Relaxed structures: P21/c SrBiO3(10-1) on P-4m2 InGaAs2(112) [zincblende (110)]

1 cell of SrBiO3(10-1) on 1 of InGaAs2(112), with [010] along [1-10]; the film is strained by −1.9% and −4.6% in the plane and +3.4% along its normal. The learned potential PET-MAD placed the film on the substrate, for up to three pairs of terminations. DFT then relaxed up to 6 Å on each side of the interface, with the rest of the substrate held and the rest of the film rigid, and the same atoms of each slab alone.

The interface (22 As, 16 Bi, 11 Ga, 11 In, 48 O and 16 Sr atoms), relaxed in r2SCAN+rVV10:
124
Lattice="5.8388 0 0 0 8.3214 0 0 0 60.48" pbc="T T F"
As 4.31 1.678 7.098
As 4.081 6.077 7.259
In 5.426 3.92 7.837
Ga 5.42 8.002 7.903
In 2.943 1.801 9.373
Ga 2.927 5.968 9.449
As 1.466 7.96 9.439
As 1.476 3.971 9.608
As 4.37 5.916 11.49
As 4.333 1.921 11.632
Ga 5.822 3.903 11.603
In 5.821 8.094 11.608
As 1.46 3.852 13.579
Ga 2.919 1.857 13.663
In 2.919 6.018 13.663
As 1.46 8.183 13.746
As 4.379 1.804 15.659
In 0 3.969 15.743
Ga 0 8.13 15.743
As 4.379 6.135 15.826
As 1.46 8.077 17.739
In 2.919 1.921 17.823
Ga 2.919 6.082 17.823
As 1.46 4.086 17.907
As 4.379 6.028 19.819
Ga 0 4.033 19.903
In 0 8.194 19.903
As 4.379 2.038 19.987
As 1.46 3.98 21.899
Ga 2.919 1.985 21.983
In 2.919 6.145 21.983
As 1.46 8.311 22.067
As 4.352 1.92 24.006
In 0 4.066 24.058
As 4.412 6.248 24.118
Ga 5.832 8.26 24.052
As 1.489 8.153 26.025
Ga 2.986 6.193 26.113
In 2.884 2.035 26.186
As 1.476 4.237 26.206
In 5.798 8.066 28.104
As 4.595 2.122 28.188
Ga 5.828 4.348 28.15
As 4.074 6.119 28.278
O 3.724 2.074 29.772
O 0.753 4.307 29.844
O 0.68 8.125 30.121
Sr 1.507 2.09 30.933
Bi 4.439 4.139 31.007
Sr 1.731 6.162 31.077
Bi 4.51 8.204 31.188
O 4.331 6.193 31.852
O 2.807 3.656 32.426
O 2.664 0.463 32.514
O 5.655 3.312 32.483
O 5.494 0.339 33.016
O 1.243 6.303 33.475
Sr 4.132 2.083 34.083
Bi 1.416 4.068 34.076
Bi 1.44 8.28 34.137
Sr 4.595 6.232 34.298
O 1.584 1.941 34.8
O 3.063 7.788 35.359
O 3.162 4.557 35.45
O 0.237 7.854 35.864
O 0.16 4.559 36.046
O 4.483 2.147 36.549
Sr 1.124 2.053 37.227
Bi 4.283 4.127 37.193
Sr 1.601 6.205 37.156
Bi 4.28 8.287 37.194
O 4.079 6.105 37.839
O 2.57 3.689 38.345
O 2.482 0.4 38.517
O 5.409 3.692 38.931
O 5.484 0.398 39.114
O 1.163 6.307 39.616
Sr 4.043 2.044 40.224
Bi 1.364 4.125 40.261
Sr 4.52 6.213 40.296
Bi 1.362 8.287 40.26
O 1.565 1.944 40.906
O 3.076 7.854 41.412
O 3.162 4.557 41.586
O 0.237 7.854 42
O 0.16 4.559 42.181
O 4.483 2.147 42.685
Bi 4.283 4.127 43.329
Sr 1.601 6.205 43.292
Bi 4.28 8.287 43.329
Sr 1.124 2.053 43.363
O 4.079 6.105 43.975
O 2.57 3.689 44.481
O 2.482 0.4 44.653
O 5.409 3.692 45.067
O 5.484 0.398 45.25
O 1.163 6.307 45.752
Sr 4.043 2.044 46.36
Bi 1.364 4.125 46.397
Sr 4.52 6.213 46.431
Bi 1.362 8.287 46.396
O 1.565 1.944 47.042
O 3.076 7.854 47.547
O 3.162 4.557 47.722
O 0.237 7.854 48.135
O 0.16 4.559 48.317
O 4.381 2.152 48.808
Bi 4.3 8.32 49.444
Sr 1.094 2.157 49.454
Bi 4.272 4.134 49.485
Sr 1.555 6.206 49.497
O 4.065 6.136 50.085
O 2.353 0.33 50.487
O 2.449 3.822 50.639
O 5.469 3.644 51.072
O 5.575 0.235 51.362
O 1.271 6.313 52.228
Bi 1.619 0.05 52.375
Sr 4.57 6.218 52.481
Bi 1.691 4.106 52.657
Sr 4.557 2.074 52.8
O 1.246 1.951 53.138
O 3.414 8.207 53.306
O 3.59 4.222 53.396

The strained slab of P21/c SrBiO3(10-1) alone (16 Bi, 48 O and 16 Sr atoms), relaxed in r2SCAN+rVV10:
80
Lattice="5.8388 0 0 0 8.3214 0 0 0 38.4" pbc="T T F"
O 0.851 4.285 7.627
O 0.869 8.175 7.63
Bi 4.75 4.155 8.215
Bi 4.776 8.305 8.264
Sr 1.653 2.069 8.424
Sr 1.856 6.221 8.619
O 5.006 2.089 8.771
O 4.42 6.21 8.935
O 2.699 0.38 10.012
O 2.691 3.742 10.03
O 5.503 0.042 10.44
O 5.502 4.096 10.519
O 1.526 6.198 11.097
Sr 4.236 2.075 11.259
Sr 4.456 6.251 11.382
Bi 1.425 8.303 11.54
Bi 1.422 4.139 11.569
O 1.413 2.086 12.144
O 3.188 4.569 12.807
O 3.03 7.896 12.836
O 0.263 7.866 13.221
O 0.186 4.571 13.403
O 4.509 2.159 13.906
Sr 1.627 6.218 14.513
Sr 1.15 2.066 14.584
Bi 4.309 4.139 14.55
Bi 4.306 8.3 14.551
O 4.105 6.118 15.196
O 2.596 3.701 15.702
O 2.508 0.412 15.874
O 5.435 3.704 16.288
O 5.51 0.41 16.471
O 1.188 6.32 16.973
Sr 4.069 2.056 17.581
Bi 1.39 4.138 17.618
Bi 1.388 8.299 17.617
Sr 4.546 6.225 17.653
O 1.591 1.956 18.263
O 3.103 7.866 18.769
O 3.188 4.569 18.943
O 0.263 7.866 19.357
O 0.186 4.571 19.538
O 4.509 2.159 20.042
Sr 1.627 6.218 20.649
Sr 1.15 2.066 20.72
Bi 4.309 4.139 20.686
Bi 4.306 8.3 20.686
O 4.105 6.118 21.332
O 2.596 3.701 21.838
O 2.508 0.412 22.01
O 5.435 3.704 22.424
O 5.51 0.41 22.607
O 1.188 6.32 23.109
Sr 4.069 2.056 23.717
Bi 1.39 4.138 23.753
Sr 4.546 6.225 23.788
Bi 1.388 8.299 23.753
O 1.591 1.956 24.399
O 3.103 7.866 24.904
O 3.188 4.569 25.079
O 0.263 7.866 25.492
O 0.186 4.571 25.674
O 4.407 2.164 26.165
Bi 4.326 0.011 26.801
Sr 1.12 2.169 26.811
Bi 4.298 4.146 26.842
Sr 1.581 6.218 26.854
O 4.091 6.148 27.442
O 2.379 0.342 27.843
O 2.475 3.835 27.996
O 5.495 3.656 28.429
O 5.601 0.248 28.719
O 1.297 6.325 29.585
Bi 1.645 0.063 29.731
Sr 4.596 6.23 29.838
Bi 1.717 4.118 30.014
Sr 4.583 2.086 30.157
O 1.272 1.963 30.495
O 3.44 8.22 30.663
O 3.615 4.234 30.753

The interface (22 As, 16 Bi, 11 Ga, 11 In, 48 O and 16 Sr atoms), relaxed in r2SCAN+rVV10:
124
Lattice="5.8388 0 0 0 8.3214 0 0 0 60.48" pbc="T T F"
As 4.31 1.678 6.929
As 4.081 6.077 7.09
In 5.426 3.92 7.668
Ga 5.42 8.002 7.734
In 2.943 1.801 9.203
Ga 2.927 5.968 9.28
As 1.466 7.96 9.27
As 1.476 3.971 9.438
As 4.37 5.916 11.321
Ga 5.822 3.903 11.434
In 5.821 8.094 11.439
As 4.333 1.921 11.463
As 1.46 3.852 13.41
Ga 2.919 1.857 13.493
In 2.919 6.018 13.493
As 1.46 8.183 13.577
As 4.379 1.804 15.49
In 0 3.969 15.573
Ga 0 8.13 15.573
As 4.379 6.135 15.657
As 1.46 8.077 17.57
In 2.919 1.921 17.654
As 1.46 4.086 17.737
Ga 2.919 6.082 17.654
As 4.379 6.028 19.65
Ga 0 4.033 19.734
In 0 8.194 19.734
As 4.379 2.038 19.817
As 1.46 3.98 21.73
Ga 2.919 1.985 21.814
In 2.919 6.145 21.814
As 1.46 8.311 21.898
As 4.357 1.926 23.816
In 5.824 4.075 23.869
Ga 5.806 8.267 23.861
As 4.371 6.251 24.013
As 1.472 8.243 25.808
As 1.485 4.137 25.993
Ga 2.791 6.2 25.956
In 3.028 2.017 26.075
Ga 5.734 4.115 27.831
As 4.365 6.161 27.842
In 0.027 0.029 27.928
As 4.337 2.135 28.323
O 0.615 4.405 29.505
O 3.781 6.055 29.554
O 0.833 7.97 29.804
Bi 1.665 5.942 30.629
Bi 1.647 2.019 30.705
Sr 4.592 4.094 31.099
Sr 4.499 8.055 31.069
O 2.18 3.908 31.598
O 5.749 1.817 31.903
O 2.815 1.177 32.267
O 0.09 6.365 32.265
O 3.094 6.46 32.712
O 4.554 4.054 33.522
Sr 1.607 8.05 33.849
Bi 4.649 1.898 33.933
Sr 1.97 4.05 33.985
Bi 4.69 6.075 33.977
O 4.95 8.059 34.565
O 0.535 5.648 35.13
O 0.579 2.368 35.245
O 3.493 5.665 35.658
O 3.416 2.37 35.84
O 1.9 8.279 36.343
Bi 1.7 1.938 36.988
Sr 4.856 4.016 36.951
Bi 1.698 6.098 36.988
Sr 4.38 8.186 37.022
O 1.496 3.916 37.634
O 5.826 1.5 38.14
O 5.738 6.532 38.312
O 2.826 1.503 38.726
O 2.901 6.53 38.909
O 4.418 4.118 39.411
Sr 1.46 8.177 40.019
Bi 4.62 1.936 40.055
Sr 1.937 4.024 40.09
Bi 4.618 6.098 40.055
O 4.821 8.076 40.701
O 0.494 5.665 41.206
O 0.579 2.368 41.38
O 3.493 5.665 41.794
O 3.416 2.37 41.976
O 1.9 8.28 42.479
Bi 1.7 1.938 43.124
Sr 4.856 4.016 43.087
Bi 1.698 6.098 43.124
Sr 4.38 8.186 43.157
O 1.496 3.916 43.77
O 5.826 1.5 44.276
O 5.738 6.532 44.447
O 2.826 1.503 44.861
O 2.901 6.53 45.044
O 4.418 4.118 45.546
Bi 4.62 1.936 46.191
Sr 1.937 4.024 46.226
Bi 4.618 6.098 46.19
Sr 1.46 8.177 46.155
O 4.821 8.076 46.836
O 0.494 5.665 47.342
O 0.579 2.368 47.516
O 3.493 5.665 47.93
O 3.416 2.37 48.112
O 1.811 8.265 48.6
Sr 4.876 3.99 49.175
Bi 1.719 1.929 49.259
Bi 1.656 6.103 49.302
Sr 4.391 8.206 49.26
O 1.586 3.925 49.874
O 5.719 1.661 50.246
O 5.423 6.243 50.262
O 2.927 1.319 50.868
O 4.396 3.903 51.549
O 2.766 6.329 51.991
Bi 4.756 1.939 52.203
Sr 2.064 3.898 52.35
Bi 4.806 6.072 52.277
O 5.152 8.206 52.444
Sr 1.863 0.264 52.858
O 0.597 2.306 53.196
O 3.281 2.08 53.553

The strained slab of P21/c SrBiO3(10-1) alone (16 Bi, 48 O and 16 Sr atoms), relaxed in r2SCAN+rVV10:
80
Lattice="5.8388 0 0 0 8.3214 0 0 0 38.4" pbc="T T F"
O 0.391 6.011 7.237
O 3.535 5.778 7.596
Sr 4.806 7.833 7.922
O 2.267 8.201 8.408
Bi 1.916 2.018 8.516
Sr 5.004 4.18 8.451
Bi 1.858 6.144 8.589
O 5.714 1.753 8.714
O 1.497 4.17 9.233
O 5.831 6.74 9.936
O 2.486 1.848 10.54
O 2.756 6.377 10.575
O 4.508 4.136 10.926
Bi 4.544 1.962 11.514
Bi 4.613 6.138 11.541
Sr 1.452 8.196 11.529
Sr 1.91 4.099 11.626
O 4.68 8.13 12.193
O 0.578 2.369 12.848
O 0.418 5.721 12.78
O 3.492 5.665 13.261
O 3.415 2.371 13.443
O 1.899 8.28 13.947
Bi 1.699 1.939 14.591
Sr 4.855 4.017 14.554
Bi 1.696 6.099 14.591
Sr 4.378 8.187 14.625
O 1.495 3.917 15.237
O 5.825 1.501 15.743
O 5.737 6.533 15.915
O 2.825 1.504 16.329
O 2.9 6.531 16.512
O 4.417 4.119 17.014
Sr 1.459 8.177 17.622
Bi 4.619 1.937 17.658
Sr 1.936 4.024 17.693
Bi 4.617 6.099 17.658
O 4.82 8.077 18.304
O 0.492 5.666 18.809
O 0.578 2.369 18.983
O 3.492 5.665 19.397
O 3.415 2.371 19.579
O 1.899 8.28 20.082
Bi 1.699 1.939 20.727
Sr 4.855 4.017 20.689
Bi 1.696 6.099 20.727
Sr 4.378 8.187 20.76
O 1.495 3.917 21.373
O 5.825 1.501 21.879
O 5.737 6.533 22.05
O 2.825 1.504 22.464
O 2.9 6.531 22.647
O 4.417 4.119 23.149
Bi 4.619 1.937 23.794
Sr 1.936 4.024 23.829
Bi 4.617 6.099 23.794
Sr 1.459 8.177 23.758
O 4.82 8.077 24.439
O 0.492 5.666 24.945
O 0.578 2.369 25.119
O 3.492 5.665 25.533
O 3.415 2.371 25.715
O 1.81 8.266 26.203
Sr 4.875 3.991 26.778
Bi 1.718 1.93 26.862
Bi 1.655 6.104 26.905
Sr 4.39 8.207 26.863
O 1.585 3.925 27.477
O 5.718 1.662 27.849
O 5.422 6.243 27.865
O 2.926 1.32 28.471
O 4.395 3.904 29.152
O 2.765 6.33 29.594
Bi 4.755 1.94 29.806
Bi 4.805 6.073 29.88
Sr 2.063 3.899 29.953
O 5.151 8.206 30.047
Sr 1.862 0.265 30.461
O 0.596 2.307 30.799
O 3.28 2.081 31.156
